Relaxed structures from a DFT study of CHC(C)C(CH3)CO adsorbed on Ru(10-15)

They can include metastable forms and reference structures, such as a clean host or a free molecule. Learned potentials proposed many of the starting structures, and made any amorphous part.

A slab (C6H4ORu80), relaxed in rev-vdW-DF2 with the first 40 atoms held:
91
Lattice="12.5651 0 0 -1.1695 10.7792 0 0 0 25" pbc="T T F"
Ru 6.883 0.747 6
Ru 6.591 3.442 6
Ru 6.299 6.136 6
Ru 6.006 8.831 6
Ru 0.308 0.034 6.134
Ru 0.016 2.728 6.134
Ru -0.276 5.423 6.134
Ru -0.569 8.118 6.134
Ru 4.544 1.856 6.803
Ru 4.252 4.551 6.803
Ru 3.96 7.246 6.803
Ru 3.667 9.941 6.803
Ru 10.535 1.143 6.937
Ru 10.242 3.838 6.937
Ru 9.95 6.533 6.937
Ru 9.657 9.227 6.937
Ru 2.498 0.271 7.607
Ru 2.205 2.966 7.607
Ru 1.913 5.661 7.607
Ru 1.621 8.355 7.607
Ru 8.196 2.252 7.741
Ru 7.903 4.947 7.741
Ru 7.611 7.642 7.741
Ru 7.318 10.337 7.741
Ru 0.159 1.381 8.411
Ru -0.134 4.075 8.411
Ru -0.426 6.77 8.411
Ru -0.718 9.465 8.411
Ru 6.149 0.667 8.544
Ru 5.857 3.362 8.544
Ru 5.564 6.057 8.544
Ru 5.272 8.752 8.544
Ru 10.385 2.49 9.214
Ru 10.092 5.185 9.214
Ru 9.8 7.88 9.214
Ru 9.508 10.574 9.214
Ru 3.81 1.777 9.348
Ru 3.518 4.471 9.348
Ru 3.225 7.166 9.348
Ru 2.933 9.861 9.348
Ru 8.35 0.907 10.007
Ru 8.047 3.602 10.014
Ru 7.748 6.304 9.979
Ru 7.462 8.991 10.006
Ru 1.771 0.189 10.117
Ru 1.478 2.888 10.117
Ru 1.184 5.576 10.115
Ru 0.892 8.282 10.112
Ru 5.992 2.006 10.797
Ru 5.705 4.707 10.792
Ru 5.408 7.411 10.785
Ru 5.121 10.111 10.791
Ru 11.97 1.296 10.939
Ru 11.681 3.998 10.953
Ru 11.41 6.689 10.962
Ru 11.099 9.372 10.958
Ru 3.93 0.435 11.645
Ru 3.638 3.119 11.647
Ru 3.348 5.805 11.631
Ru 9.625 2.414 11.743
Ru 9.38 5.052 11.735
Ru 9.074 7.87 11.75
Ru 3.054 8.513 11.651
Ru 8.754 10.485 11.74
Ru 1.577 1.533 12.325
Ru 1.298 4.215 12.344
Ru 1.032 6.93 12.311
Ru 0.717 9.623 12.345
Ru 7.563 0.816 12.471
Ru 7.255 3.465 12.467
Ru 6.645 8.94 12.469
Ru 6.924 6.186 12.596
Ru 11.898 2.639 13.089
C 8.819 6.443 13.099
Ru 11.023 10.75 13.093
Ru 5.324 1.912 13.232
Ru 11.69 5.397 13.158
Ru 4.679 7.378 13.234
Ru 11.395 7.984 13.17
Ru 4.438 10.04 13.226
Ru 4.986 4.629 13.285
C 9.287 6.29 14.459
C 7.037 5.658 14.596
C 10.68 6.58 14.627
O 5.962 5.121 15.077
C 8.26 5.832 15.312
H 11.088 6.579 15.651
C 8.423 5.471 16.754
H 8.875 4.47 16.863
H 7.452 5.452 17.266
H 9.082 6.185 17.27

A slab (C6H4ORu80), relaxed in rev-vdW-DF2 with the first 40 atoms held:
91
Lattice="12.5651 0 0 -1.1695 10.7792 0 0 0 25" pbc="T T F"
Ru 6.883 0.747 6
Ru 6.591 3.442 6
Ru 6.299 6.136 6
Ru 6.006 8.831 6
Ru 0.308 0.034 6.134
Ru 0.016 2.728 6.134
Ru -0.276 5.423 6.134
Ru -0.569 8.118 6.134
Ru 4.544 1.856 6.803
Ru 4.252 4.551 6.803
Ru 3.96 7.246 6.803
Ru 3.667 9.941 6.803
Ru 10.535 1.143 6.937
Ru 10.242 3.838 6.937
Ru 9.95 6.533 6.937
Ru 9.657 9.227 6.937
Ru 2.498 0.271 7.607
Ru 2.205 2.966 7.607
Ru 1.913 5.661 7.607
Ru 1.621 8.355 7.607
Ru 8.196 2.252 7.741
Ru 7.903 4.947 7.741
Ru 7.611 7.642 7.741
Ru 7.318 10.337 7.741
Ru 0.159 1.381 8.411
Ru -0.134 4.075 8.411
Ru -0.426 6.77 8.411
Ru -0.718 9.465 8.411
Ru 6.149 0.667 8.544
Ru 5.857 3.362 8.544
Ru 5.564 6.057 8.544
Ru 5.272 8.752 8.544
Ru 10.385 2.49 9.214
Ru 10.092 5.185 9.214
Ru 9.8 7.88 9.214
Ru 9.508 10.574 9.214
Ru 3.81 1.777 9.348
Ru 3.518 4.471 9.348
Ru 3.225 7.166 9.348
Ru 2.933 9.861 9.348
Ru 8.351 0.907 10.011
Ru 8.056 3.598 10.008
Ru 7.758 6.293 10.02
Ru 7.474 8.997 10.003
Ru 1.774 0.189 10.124
Ru 1.475 2.892 10.117
Ru 1.165 5.592 10.084
Ru 0.893 8.272 10.123
Ru 6.001 2.022 10.798
Ru 5.694 4.704 10.82
Ru 5.409 7.414 10.808
Ru 5.132 10.095 10.795
Ru 11.961 1.296 10.935
Ru 11.669 3.99 10.927
Ru 11.396 6.687 10.927
Ru 11.092 9.383 10.935
Ru 3.926 0.426 11.648
Ru 3.643 3.112 11.633
Ru 3.406 5.818 11.585
Ru 3.062 8.517 11.659
Ru 8.756 10.493 11.744
Ru 9.633 2.398 11.755
Ru 9.299 5.102 11.771
Ru 9.027 7.798 11.752
Ru 1.597 1.495 12.312
Ru 0.699 9.613 12.329
Ru 1.232 4.173 12.44
Ru 0.979 6.963 12.411
Ru 7.551 0.828 12.472
Ru 7.257 3.522 12.489
Ru 6.991 6.211 12.472
Ru 6.69 8.9 12.482
Ru 11.851 2.626 13.133
Ru 11.442 5.377 13.08
Ru 11.303 8.037 13.072
Ru 11.025 10.707 13.078
Ru 5.318 1.947 13.228
C 2.322 5.668 13.246
Ru 4.45 10.032 13.23
Ru 5.012 4.574 13.329
Ru 4.719 7.454 13.315
C 1.263 3.786 14.457
C 2.996 5.366 14.512
C 4.269 6.02 14.71
O 0.357 2.975 14.901
C 2.303 4.368 15.249
H 4.77 5.995 15.69
C 2.592 3.954 16.654
H 2.312 2.904 16.818
H 3.658 4.082 16.893
H 2.016 4.562 17.373

A slab (C6H4ORu80), relaxed in rev-vdW-DF2 with the first 40 atoms held:
91
Lattice="12.5651 0 0 -1.1695 10.7792 0 0 0 25" pbc="T T F"
Ru 6.883 0.747 6
Ru 6.591 3.442 6
Ru 6.299 6.136 6
Ru 6.006 8.831 6
Ru 0.308 0.034 6.134
Ru 0.016 2.728 6.134
Ru -0.276 5.423 6.134
Ru -0.569 8.118 6.134
Ru 4.544 1.856 6.803
Ru 4.252 4.551 6.803
Ru 3.96 7.246 6.803
Ru 3.667 9.941 6.803
Ru 10.535 1.143 6.937
Ru 10.242 3.838 6.937
Ru 9.95 6.533 6.937
Ru 9.657 9.227 6.937
Ru 2.498 0.271 7.607
Ru 2.205 2.966 7.607
Ru 1.913 5.661 7.607
Ru 1.621 8.355 7.607
Ru 8.196 2.252 7.741
Ru 7.903 4.947 7.741
Ru 7.611 7.642 7.741
Ru 7.318 10.337 7.741
Ru 0.159 1.381 8.411
Ru -0.134 4.075 8.411
Ru -0.426 6.77 8.411
Ru -0.718 9.465 8.411
Ru 6.149 0.667 8.544
Ru 5.857 3.362 8.544
Ru 5.564 6.057 8.544
Ru 5.272 8.752 8.544
Ru 10.385 2.49 9.214
Ru 10.092 5.185 9.214
Ru 9.8 7.88 9.214
Ru 9.508 10.574 9.214
Ru 3.81 1.777 9.348
Ru 3.518 4.471 9.348
Ru 3.225 7.166 9.348
Ru 2.933 9.861 9.348
Ru 8.337 0.905 10.006
Ru 8.058 3.596 10.015
Ru 7.756 6.302 10.024
Ru 7.458 8.985 10.003
Ru 1.76 0.188 10.118
Ru 1.477 2.885 10.119
Ru 1.181 5.582 10.114
Ru 0.89 8.281 10.12
Ru 5.986 2.023 10.803
Ru 5.698 4.703 10.795
Ru 5.425 7.41 10.804
Ru 5.132 10.092 10.805
Ru 11.963 1.31 10.923
Ru 11.68 3.99 10.94
Ru 11.396 6.696 10.937
Ru 11.128 9.396 10.953
Ru 3.928 0.434 11.637
Ru 3.635 3.111 11.634
Ru 3.338 5.813 11.642
Ru 3.052 8.509 11.632
Ru 9.628 2.391 11.724
Ru 8.78 10.565 11.735
Ru 9.298 5.062 11.756
Ru 9.047 7.722 11.853
Ru 1.569 1.531 12.345
Ru 1.278 4.223 12.335
Ru 1 6.928 12.343
Ru 0.773 9.616 12.333
Ru 7.519 0.852 12.478
Ru 7.231 3.492 12.474
Ru 6.901 6.178 12.489
Ru 6.647 8.92 12.603
Ru 11.898 2.659 13.094
Ru 11.661 5.343 13.081
Ru 5.295 1.935 13.239
Ru 4.993 4.622 13.23
Ru 4.708 7.332 13.234
Ru 11.341 8.046 13.166
C 8.589 9.22 13.188
Ru 4.421 10.027 13.233
Ru 11.072 10.77 13.17
C 9.563 6.866 13.706
O 9.668 5.533 13.865
C 9.495 9.148 14.344
C 9.81 7.792 14.774
C 10.182 10.328 14.805
H 10.395 10.575 15.851
H 10.635 6.396 16.186
C 10.215 7.41 16.164
H 10.96 8.108 16.572
H 9.333 7.43 16.828
